Relaxed structures: Fm-3m SrO(100) on F-43m SiC(110)

6 cells of SrO(100) on 6 of SiC(110), with [011] along [1-1-1]; the film is strained by +3.5% and −2.4% in the plane and −0.2% along its normal. The learned potential PET-MAD placed the film on the substrate, for up to three pairs of terminations. DFT then relaxed up to 6 Å on each side of the interface, with the rest of the substrate held and the rest of the film rigid, and the same atoms of each slab alone.

The interface (72 C, 42 O, 72 Si and 42 Sr atoms), relaxed in r2SCAN+rVV10:
228
Lattice="6.1523 4.3503 0 -6.1523 8.7007 0 0 0 50.4" pbc="T T F"
C -0.002 1.129 7.636
C -3.079 5.479 7.636
C -0.002 5.479 7.636
C 3.074 5.479 7.636
C -3.079 9.83 7.636
C -0.002 9.83 7.636
Si 1.534 1.952 7.874
Si -1.542 6.303 7.874
Si 1.534 6.303 7.874
Si 4.61 6.303 7.874
Si -1.542 10.653 7.874
Si 1.534 10.653 7.874
Si -0.001 0.003 9.105
C -1.54 3.291 9.143
C 1.536 3.291 9.143
C 4.612 3.291 9.143
Si -3.077 4.353 9.105
Si -0.001 4.353 9.105
Si 3.075 4.353 9.105
C -4.616 7.641 9.143
C -1.54 7.641 9.143
C 1.536 7.641 9.143
Si -3.077 8.703 9.105
Si -0.001 8.703 9.105
C -0.002 1.084 10.688
Si 1.537 2.173 10.714
C -3.078 5.435 10.688
C -0.002 5.435 10.688
C 3.075 5.435 10.688
Si -1.539 6.523 10.714
Si 1.537 6.523 10.714
Si 4.613 6.523 10.714
C -3.078 9.785 10.688
C -0.002 9.785 10.688
Si -1.539 10.873 10.714
Si 1.537 10.873 10.714
Si -0.001 0.002 12.228
C -1.54 3.267 12.232
C 1.536 3.267 12.232
C 4.613 3.267 12.232
Si -3.077 4.353 12.228
Si -0.001 4.353 12.228
Si 3.075 4.353 12.228
C -4.616 7.617 12.232
C -1.54 7.617 12.232
C 1.536 7.617 12.232
Si -3.077 8.703 12.228
Si -0.001 8.703 12.228
C 0 1.088 13.767
Si -1.538 2.175 13.767
Si 1.538 2.175 13.767
C -3.076 5.438 13.767
C 0 5.438 13.767
C 3.076 5.438 13.767
Si -4.614 6.526 13.767
Si -1.538 6.525 13.767
Si 1.538 6.525 13.767
C -3.076 9.788 13.767
C 0 9.788 13.767
Si -1.538 10.876 13.767
Si 0 0 15.305
C -1.538 3.263 15.305
C 1.538 3.263 15.305
C 4.614 3.263 15.305
Si -3.076 4.35 15.305
Si 0 4.35 15.305
Si 3.076 4.35 15.305
C -4.614 7.613 15.305
C -1.538 7.613 15.305
C 1.538 7.613 15.305
Si -3.076 8.701 15.305
Si 0 8.701 15.305
C 0 1.088 16.843
Si -1.538 2.175 16.843
Si 1.538 2.175 16.843
C -3.076 5.438 16.843
C 0 5.438 16.843
C 3.076 5.438 16.843
Si -4.614 6.526 16.843
Si -1.538 6.525 16.843
Si 1.538 6.525 16.843
C -3.076 9.788 16.843
C 0 9.788 16.843
Si -1.538 10.876 16.843
Si 0 0 18.381
C -1.538 3.263 18.381
C 1.538 3.263 18.381
C 4.614 3.263 18.381
Si -3.076 4.35 18.381
Si 0 4.35 18.381
Si 3.076 4.35 18.381
C -4.614 7.613 18.381
C -1.538 7.613 18.381
C 1.538 7.613 18.381
Si -3.076 8.701 18.381
Si 0 8.701 18.381
C 0.002 1.09 19.916
Si -1.537 2.178 19.914
Si 1.542 2.176 19.919
C -3.073 5.446 19.915
C 0.003 5.444 19.914
C 3.077 5.444 19.917
Si -1.534 6.535 19.926
Si 1.536 6.538 19.93
C -3.075 9.79 19.921
C 0.001 9.783 19.942
Si -1.53 10.874 19.93
Si 1.535 10.875 19.927
C -1.538 3.262 21.443
Si 0.005 4.347 21.429
Si 3.085 4.342 21.436
Si -3.069 8.686 21.442
Si 3.068 8.697 21.434
Si 0.009 13.035 21.434
C 1.548 3.257 21.457
C -4.612 7.595 21.475
C -1.532 7.607 21.468
C 1.535 7.609 21.471
Si 0 8.706 21.515
C -1.531 11.951 21.475
C 0.014 1.137 22.972
Si -1.531 2.176 23.005
Si 1.558 2.175 23.03
C -3.073 5.459 22.995
C 0.008 5.474 22.991
C 3.078 5.465 22.993
Si -1.538 6.529 23.045
C -3.055 9.812 23.017
Si 1.544 6.554 23.067
C -0.005 9.771 23.111
Si -1.501 10.87 23.076
Si 1.514 10.85 23.074
Si 0.005 4.135 24.227
Si -3.051 8.43 24.237
Si 3.083 8.468 24.245
Si 3.084 4.153 24.275
Si 0.02 12.912 24.271
C -1.514 3.262 24.505
C 1.546 3.287 24.532
C 4.644 3.347 24.548
C 1.558 7.644 24.546
C -4.628 7.668 24.536
C -1.545 7.564 24.56
Si -0.024 8.603 24.704
O -0.1 9.182 26.238
Sr -0.059 11.439 27.185
Sr -1.168 6.154 27.286
Sr 1.004 3.383 27.4
Sr 4.037 5.621 27.377
Sr 2.055 8.425 27.411
Sr -3.322 9.184 27.385
O 0.416 0.831 27.451
O 3.495 2.965 27.591
O -1.64 3.806 27.605
O 1.431 5.886 27.561
O -3.588 6.652 27.594
O 4.056 5.58 29.949
O -3.119 9.17 29.9
Sr 0.416 0.829 29.968
Sr 3.53 3.028 29.963
O 0.935 3.345 29.999
Sr -1.595 3.754 30.003
Sr 1.453 5.901 29.968
O -1.08 6.355 29.951
Sr -3.669 6.636 29.963
O 1.898 8.45 29.959
O -0.081 11.303 29.956
Sr -0.591 8.826 30.093
O 0.436 0.841 32.544
O 3.512 3.016 32.544
Sr 0.949 3.379 32.544
O -1.615 3.741 32.544
Sr 4.025 5.554 32.544
O 1.462 5.916 32.544
Sr -1.102 6.279 32.544
O -3.666 6.641 32.544
Sr 1.974 8.454 32.544
O -0.589 8.817 32.544
Sr -3.153 9.179 32.544
Sr -0.077 11.354 32.544
Sr 0.436 0.841 35.114
Sr 3.512 3.016 35.114
O 0.949 3.379 35.114
Sr -1.615 3.741 35.114
O 4.025 5.554 35.114
Sr 1.462 5.916 35.114
O -1.102 6.279 35.114
Sr -3.666 6.641 35.114
O 1.974 8.454 35.114
Sr -0.589 8.817 35.114
O -3.153 9.179 35.114
O -0.077 11.354 35.114
O 0.436 0.841 37.684
O 3.512 3.016 37.684
Sr 0.949 3.379 37.684
O -1.615 3.741 37.684
Sr 4.025 5.554 37.684
O 1.462 5.916 37.684
Sr -1.102 6.279 37.684
O -3.666 6.641 37.684
Sr 1.974 8.454 37.684
O -0.589 8.817 37.684
Sr -3.153 9.179 37.684
Sr -0.077 11.354 37.684
Sr 0.436 0.841 40.255
Sr 3.513 3.016 40.255
O 0.945 3.377 40.256
Sr -1.614 3.741 40.255
O 4.021 5.552 40.256
Sr 1.462 5.916 40.255
O -1.106 6.277 40.256
Sr -3.665 6.641 40.255
O 1.971 8.452 40.256
Sr -0.589 8.816 40.255
O -3.156 9.177 40.256
O -0.08 11.353 40.256
O 0.435 0.833 42.725
O 3.511 3.009 42.725
O -1.616 3.734 42.725
O 1.46 5.909 42.725
O -3.667 6.634 42.725
O -0.591 8.809 42.725
Sr 0.947 3.376 42.792
Sr 4.024 5.551 42.792
Sr -1.103 6.276 42.792
Sr 1.973 8.451 42.792
Sr -3.154 9.176 42.792
Sr -0.078 11.351 42.792

The strained slab of Fm-3m SrO(100) alone (42 O and 42 Sr atoms), relaxed in r2SCAN+rVV10:
84
Lattice="6.1523 4.3503 0 -6.1523 8.7007 0 0 0 28.8" pbc="T T F"
Sr 0.999 3.365 6.734
Sr 4.075 5.54 6.734
Sr -1.052 6.265 6.734
Sr 2.024 8.44 6.734
Sr -3.103 9.165 6.734
Sr -0.026 11.34 6.734
O 0.486 0.825 6.791
O 3.562 3 6.791
O -1.564 3.725 6.791
O 1.512 5.9 6.791
O -3.615 6.625 6.791
O -0.539 8.8 6.791
O 0.999 3.365 9.243
O 4.075 5.54 9.243
O -1.052 6.265 9.243
O 2.024 8.44 9.243
O -3.103 9.165 9.243
O -0.027 11.341 9.243
Sr 0.486 0.827 9.269
Sr 3.562 3.002 9.269
Sr -1.564 3.727 9.269
Sr 1.512 5.903 9.269
Sr -3.615 6.628 9.269
Sr -0.539 8.803 9.269
O 0.487 0.828 11.83
O 3.563 3.003 11.83
Sr 1 3.366 11.83
O -1.564 3.728 11.83
Sr 4.076 5.541 11.83
O 1.513 5.904 11.83
Sr -1.051 6.266 11.83
O -3.615 6.629 11.83
Sr 2.025 8.441 11.83
O -0.538 8.804 11.83
Sr -3.102 9.166 11.83
Sr -0.026 11.342 11.83
Sr 0.487 0.828 14.4
Sr 3.563 3.003 14.4
O 1 3.366 14.4
Sr -1.564 3.728 14.4
O 4.076 5.541 14.4
Sr 1.513 5.904 14.4
O -1.051 6.266 14.4
Sr -3.615 6.629 14.4
O 2.025 8.441 14.4
Sr -0.538 8.804 14.4
O -3.102 9.166 14.4
O -0.026 11.342 14.4
O 0.487 0.828 16.971
O 3.563 3.003 16.971
Sr 1 3.366 16.971
O -1.564 3.728 16.971
Sr 4.076 5.541 16.971
O 1.513 5.904 16.971
Sr -1.051 6.266 16.971
O -3.615 6.629 16.971
Sr 2.025 8.441 16.971
O -0.538 8.804 16.971
Sr -3.102 9.166 16.971
Sr -0.026 11.342 16.971
Sr 0.488 0.828 19.541
Sr 3.564 3.003 19.541
O 0.996 3.364 19.542
Sr -1.563 3.728 19.541
O 4.072 5.539 19.542
Sr 1.513 5.904 19.541
O -1.054 6.264 19.542
Sr -3.614 6.628 19.541
O 2.022 8.44 19.542
Sr -0.538 8.804 19.541
O -3.105 9.165 19.542
O -0.029 11.34 19.542
O 0.486 0.821 22.011
O 3.562 2.996 22.011
O -1.565 3.721 22.011
O 1.511 5.896 22.011
O -3.616 6.621 22.011
O -0.54 8.796 22.011
Sr 0.998 3.363 22.078
Sr 4.075 5.538 22.078
Sr -1.052 6.263 22.078
Sr 2.024 8.438 22.078
Sr -3.103 9.163 22.078
Sr -0.027 11.339 22.078
